Relaxed structures: Pm-3m TlBr(110) on C2/m Al2O3(100)

3 cells of TlBr(110) on 4 of Al2O3(100), with [1-10] along [001]; the film is strained by +0.4% and −2.1% in the plane and +0.7% along its normal. The learned potential PET-MAD placed the film on the substrate, for up to three pairs of terminations. DFT then relaxed up to 6 Å on each side of the interface, with the rest of the substrate held and the rest of the film rigid, and the same atoms of each slab alone.

The interface (64 Al, 21 Br, 96 O and 21 Tl atoms), relaxed in r2SCAN+rVV10:
202
Lattice="0 5.6097 0 -11.6114 0 0 0 0 53.76" pbc="T T F"
O -10.16 1.139 6.55
O -7.257 1.139 6.55
O -4.354 1.139 6.55
O -1.451 1.139 6.55
O -10.161 4.311 6.575
O -7.258 4.311 6.575
O -4.355 4.311 6.575
O -1.452 4.311 6.575
Al -8.708 5.534 6.809
Al -5.805 5.534 6.809
Al -2.902 5.534 6.809
Al 0 5.534 6.809
Al -10.159 2.719 7.389
Al -7.256 2.719 7.389
Al -4.354 2.719 7.389
Al -1.451 2.719 7.389
O -8.708 2.703 8.404
O -5.805 2.703 8.404
O -2.902 2.703 8.404
O 0.001 2.703 8.404
O -8.708 5.559 8.628
O -5.805 5.559 8.628
O -2.902 5.559 8.628
O 0.001 5.559 8.628
Al -10.159 5.522 9.595
Al -7.256 5.522 9.595
Al -4.354 5.522 9.595
Al -1.451 5.522 9.595
Al -8.708 2.798 10.286
Al -5.805 2.798 10.286
Al -2.902 2.798 10.286
Al 0.001 2.798 10.286
O -10.159 3.965 10.378
O -7.256 3.965 10.378
O -4.354 3.965 10.378
O -1.451 3.965 10.378
O -10.159 1.454 10.484
O -7.256 1.454 10.484
O -4.353 1.454 10.484
O -1.451 1.454 10.484
O -8.709 2.636 12.232
O -5.806 2.636 12.232
O -2.903 2.636 12.232
O 0 2.636 12.232
O -8.709 0.106 12.36
O -5.806 0.106 12.36
O -2.903 0.106 12.36
O 0 0.106 12.36
Al -10.16 1.284 12.402
Al -7.257 1.284 12.402
Al -4.354 1.284 12.402
Al -1.451 1.284 12.402
Al -8.709 4.162 13.17
Al -5.806 4.162 13.17
Al -2.903 4.162 13.17
Al 0 4.162 13.17
O -10.16 4.113 14.151
O -7.257 4.113 14.151
O -4.354 4.113 14.151
O -1.451 4.113 14.151
O -10.16 1.406 14.26
O -7.257 1.406 14.26
O -4.354 1.406 14.26
O -1.451 1.406 14.26
Al -8.709 1.357 15.242
Al -5.806 1.357 15.242
Al -2.903 1.357 15.242
Al 0 1.357 15.242
Al -10.16 4.235 16.01
Al -7.257 4.235 16.01
Al -4.354 4.235 16.01
Al -1.451 4.235 16.01
O -8.709 5.413 16.052
O -5.806 5.413 16.052
O -2.903 5.413 16.052
O 0 5.413 16.052
O -8.709 2.883 16.18
O -5.806 2.883 16.18
O -2.903 2.883 16.18
O 0 2.883 16.18
O -10.16 4.061 17.933
O -7.257 4.061 17.933
O -4.354 4.061 17.933
O -1.451 4.061 17.933
O -10.16 1.531 18.062
O -7.257 1.531 18.062
O -4.354 1.531 18.062
O -1.451 1.531 18.062
Al -8.709 2.709 18.104
Al -5.806 2.709 18.104
Al -2.903 2.709 18.104
Al 0 2.709 18.104
Al -10.16 5.587 18.871
Al -7.257 5.587 18.871
Al -4.354 5.587 18.871
Al -1.451 5.587 18.871
O -8.709 5.538 19.853
O -5.806 5.538 19.853
O -2.903 5.538 19.853
O 0 5.538 19.853
O -8.709 2.831 19.962
O -5.806 2.831 19.962
O -2.903 2.831 19.962
O 0 2.831 19.962
Al -10.16 2.782 20.944
Al -7.257 2.782 20.944
Al -4.354 2.782 20.944
Al -1.451 2.782 20.944
Al -8.709 0.05 21.712
Al -5.806 0.05 21.712
Al -2.903 0.05 21.712
Al 0 0.05 21.712
O -10.16 1.228 21.754
O -7.257 1.228 21.754
O -4.354 1.228 21.754
O -1.451 1.228 21.754
O -10.16 4.308 21.882
O -7.257 4.308 21.882
O -4.354 4.308 21.882
O -1.451 4.308 21.882
O -8.718 5.484 23.639
O -5.803 5.48 23.629
O -2.893 5.487 23.646
O -5.802 2.967 23.735
O -0.002 5.49 23.655
O -8.718 2.964 23.753
O -2.892 2.961 23.763
O -0.002 2.957 23.779
Al -10.165 4.136 23.821
Al -7.259 4.133 23.806
Al -4.348 4.133 23.81
Al -1.448 4.137 23.826
Al -8.726 1.41 24.548
Al -5.801 1.411 24.517
Al -2.884 1.409 24.569
Al -0.004 1.408 24.599
O -7.254 1.376 25.486
O -4.358 1.376 25.504
O -10.155 1.376 25.564
O -1.453 1.376 25.584
O -10.163 4.236 25.701
O -7.256 4.235 25.669
O -4.353 4.235 25.677
O -1.448 4.236 25.711
Al -11.608 4.215 26.707
Al -8.699 4.215 26.674
Al -5.807 4.215 26.664
Al -2.912 4.214 26.687
Al -7.245 1.401 27.3
Al -4.372 1.401 27.327
Al -10.138 1.402 27.423
O -5.814 0.163 27.531
Al -1.463 1.402 27.459
O -8.669 2.649 27.526
O -5.814 2.644 27.502
O -2.943 2.651 27.547
O -11.599 0.153 27.61
O -8.668 0.157 27.555
O -2.943 0.155 27.576
O -11.599 2.654 27.582
Tl -7.586 4.248 30.245
Br -9.619 1.433 30.334
Br -1.719 1.432 30.277
Tl -11.461 4.242 30.275
Tl -3.692 4.248 30.273
Br -5.606 1.435 30.5
Br -1.778 4.239 33.045
Tl -11.446 1.434 33.091
Tl -7.577 1.436 33.123
Tl -3.701 1.436 33.126
Br -9.503 4.239 33.063
Br -5.64 4.239 33.121
Br -9.51 1.434 35.917
Br -5.639 1.434 35.917
Br -1.769 1.434 35.917
Tl -11.445 4.239 35.917
Tl -7.575 4.239 35.917
Tl -3.704 4.239 35.917
Tl -11.445 1.434 38.73
Tl -7.575 1.434 38.73
Tl -3.704 1.434 38.73
Br -9.51 4.239 38.73
Br -5.639 4.239 38.73
Br -1.769 4.239 38.73
Br -9.51 1.434 41.543
Br -5.639 1.434 41.543
Br -1.769 1.434 41.543
Tl -11.445 4.239 41.543
Tl -7.575 4.239 41.543
Tl -3.704 4.239 41.543
Tl -11.45 1.437 44.428
Tl -7.58 1.437 44.428
Tl -3.709 1.437 44.428
Br -9.519 4.243 44.438
Br -5.648 4.243 44.438
Br -1.778 4.243 44.438
Br -9.524 1.442 47.166
Br -5.654 1.442 47.166
Br -1.783 1.442 47.166
Tl -11.458 4.233 47.154
Tl -7.587 4.233 47.154
Tl -3.717 4.233 47.154

The strained slab of Pm-3m TlBr(110) alone (21 Br and 21 Tl atoms), relaxed in r2SCAN+rVV10:
42
Lattice="0 5.6097 0 -11.6114 0 0 0 0 30.24" pbc="T T F"
Br -9.508 1.44 6.684
Br -5.64 1.44 6.689
Br -1.771 1.44 6.686
Tl -11.443 4.221 6.697
Tl -7.571 4.212 6.695
Tl -3.701 4.212 6.699
Tl -11.44 1.428 9.424
Tl -7.57 1.426 9.428
Tl -3.699 1.426 9.426
Br -9.51 4.236 9.417
Br -5.635 4.237 9.416
Br -1.759 4.236 9.416
Br -9.495 1.425 12.307
Br -5.624 1.425 12.307
Br -1.754 1.425 12.307
Tl -11.43 4.23 12.307
Tl -7.56 4.23 12.307
Tl -3.689 4.23 12.307
Tl -11.43 1.425 15.12
Tl -7.56 1.425 15.12
Tl -3.689 1.425 15.12
Br -9.495 4.23 15.12
Br -5.624 4.23 15.12
Br -1.754 4.23 15.12
Br -9.495 1.425 17.933
Br -5.624 1.425 17.933
Br -1.754 1.425 17.933
Tl -11.43 4.23 17.933
Tl -7.56 4.23 17.933
Tl -3.689 4.23 17.933
Tl -11.435 1.429 20.818
Tl -7.565 1.429 20.818
Tl -3.694 1.429 20.818
Br -9.504 4.234 20.828
Br -5.633 4.234 20.828
Br -1.763 4.234 20.828
Tl -11.443 4.225 23.544
Tl -7.573 4.225 23.544
Tl -3.702 4.225 23.544
Br -9.509 1.434 23.556
Br -5.639 1.434 23.556
Br -1.768 1.434 23.556
